Relaxed structures: In0.875Ga0.125As/In0.375Al0.625As0.125Sb0.875 on In0.875Al0.125As(001)

Each layer is strained to the substrate's lattice, and an alloy is one quasirandom cell.

Bulk In0.875Ga0.125As, strained in its (001) plane (16 As, 2 Ga and 14 In atoms), relaxed in r2SCAN+rVV10:
32
Lattice="8.5334 0 0 0 8.5334 0 0 0 12.0597" pbc="T T T"
Ga 4.289 4.284 0.725
In 8.518 4.287 0.726
In 4.285 8.515 0.725
In 8.515 8.511 0.724
As 2.235 4.28 2.142
As 6.303 4.267 2.172
As 2.133 8.527 2.23
As 6.4 0.002 2.261
In 2.152 2.157 3.739
In 6.383 2.156 3.748
In 2.152 6.382 3.732
In 6.382 6.38 3.739
As 0 6.391 5.246
As 4.277 2.134 5.306
As 8.524 2.143 5.277
As 4.266 6.402 5.276
In 4.288 4.285 6.812
In 8.511 4.285 6.805
In 4.286 8.516 6.82
In 8.51 8.514 6.814
As 2.141 0.001 8.321
As 2.132 4.267 8.291
As 6.4 4.363 8.38
As 6.386 8.431 8.411
In 6.381 2.148 9.826
In 2.156 2.152 9.827
In 2.151 6.382 9.828
Ga 6.38 6.376 9.829
As 8.434 6.398 11.219
As 0.002 2.132 11.306
As 4.361 6.304 11.307
As 4.269 2.231 11.392

A superlattice of the two layers (15 Al, 28 As, 3 Ga, 30 In and 20 Sb atoms), relaxed in r2SCAN:
96
Lattice="8.5334 0 0 0 8.5334 0 0 0 37.3982" pbc="T T T"
In 4.283 0.018 0.702
In 8.508 0.018 0.651
In 8.506 4.248 0.698
Ga 4.287 4.252 0.7
As 2.226 4.246 2.117
As 2.115 0.022 2.192
As 6.411 0.013 2.228
As 6.298 4.254 2.156
In 2.145 2.152 3.748
In 6.384 2.15 3.742
In 2.144 6.384 3.681
In 6.383 6.384 3.71
As 0.002 6.388 5.222
As 4.258 6.402 5.245
As 4.278 2.131 5.304
As 8.517 2.143 5.281
In 4.288 4.292 6.806
In 8.509 4.291 6.801
In 4.285 8.508 6.812
In 8.507 8.507 6.805
As 2.13 4.268 8.291
As 2.138 8.532 8.314
As 6.401 4.365 8.387
As 6.386 8.429 8.41
In 2.152 2.147 9.828
In 6.386 2.143 9.839
In 2.147 6.386 9.828
Ga 6.384 6.381 9.84
As 8.441 6.409 11.24
As 0.01 2.117 11.333
As 4.356 6.31 11.307
As 4.263 2.225 11.398
Ga 4.282 4.288 12.777
In 8.53 4.29 12.795
In 4.276 8.51 12.802
In 8.529 8.504 12.843
As 2.244 4.295 14.223
As 6.298 4.273 14.212
As 2.158 8.512 14.366
As 6.382 8.529 14.351
In 2.184 2.181 15.831
In 6.362 2.178 15.798
In 6.362 6.357 15.813
In 2.185 6.357 15.881
As 8.513 2.161 17.298
As 8.505 6.375 17.328
As 4.304 2.235 17.429
As 4.313 6.3 17.461
In 8.444 0.011 18.828
In 4.351 0.011 18.878
Al 4.382 4.256 18.851
In 8.447 4.257 18.884
Sb 2.246 4.253 20.416
As 6.29 4.255 20.429
Sb 2.117 0.017 20.52
As 6.408 0.014 20.52
Al 6.365 2.156 21.84
Al 6.364 6.381 21.794
Al 2.159 2.17 22.03
Al 2.158 6.368 21.978
Sb 8.483 6.306 23.395
Sb 8.482 2.226 23.462
Sb 4.31 6.403 23.495
Sb 4.312 2.132 23.561
Al 4.283 4.296 25.1
Al 8.514 4.297 25.095
Al 4.282 8.505 25.103
In 8.523 8.505 25.101
Sb 2.13 4.351 26.659
Sb 6.402 4.357 26.668
Sb 6.306 8.448 26.764
Sb 2.23 8.455 26.765
In 2.169 2.17 28.407
In 6.371 2.166 28.359
Al 2.167 6.367 28.391
Al 6.376 6.371 28.366
Sb 8.516 6.409 29.902
Sb 4.297 6.287 29.997
Sb 8.507 2.113 30.089
Sb 4.303 2.24 30.182
In 8.436 4.317 31.74
In 4.352 8.48 31.723
Al 4.383 4.317 31.776
In 8.439 8.471 31.792
Sb 2.217 4.302 33.303
As 6.31 4.299 33.324
Sb 2.161 8.507 33.427
As 6.361 8.509 33.427
Al 6.351 2.163 34.693
Al 6.35 6.376 34.748
Al 2.164 2.178 34.875
Al 2.164 6.361 34.943
Sb 8.478 2.157 36.275
Sb 8.475 6.377 36.328
Sb 4.307 2.224 36.411
Sb 4.31 6.312 36.463
